Crystal record: Cu3CTe (Amm2)

This crystal was modelled from Cu3CSe (Amm2; itself a randomly generated crystal) by replacing Se by Te.

Structure relaxed by PBE in the program VASP.

Computing times, on virtual CPUs of a shared server
Method | k-points | One run
PBE (VASP) | 9×9×9 | 3.4 min on 1 CPU
r2SCAN (VASP) | 9×9×9 | 4.4 min on 8 CPUs
One run is the wall time to compute the 5-atom cell from scratch, at fixed geometry with those k-points, plus any analysis of its bands, orbitals and charges, which differs between methods.

A machine-learned potential finds that this structure, once disturbed, distorts and gains at least 32 meV per atom. The density of states is a broadened average over interpolated bands, and can be 20% or more from the value at the Fermi level itself. The formation energy's elemental references include diamond-cubic C.

The crystal is orthorhombic, Amm2 (No. 38), with a = 4.047 Å, b = 6.346 Å, c = 5.492 Å. Its sites are C 2b (1/2, 0, 0.102); Cu 4e (1/2, 0.261, 0.336), 2a (0, 0, 0.130); Te 2a (0, 0, 0.615).

Method | Formation energy (eV/atom) | Volume per atom (Å³) | Density of states at E_F (states/eV per atom)
PBE | 0.604 | 14.11 | 0.52

It has no band gap in PBE, and the states at the Fermi level are mainly Cu d and Te p. Local-orbital PBE+D3(BJ) in the program CP2K has no result, as it failed a test of convergence.

The machine-learned potential PET-OMat-S relaxes the crystal into a higher symmetry, or very nearly so. In PBE it is unstable against its elements.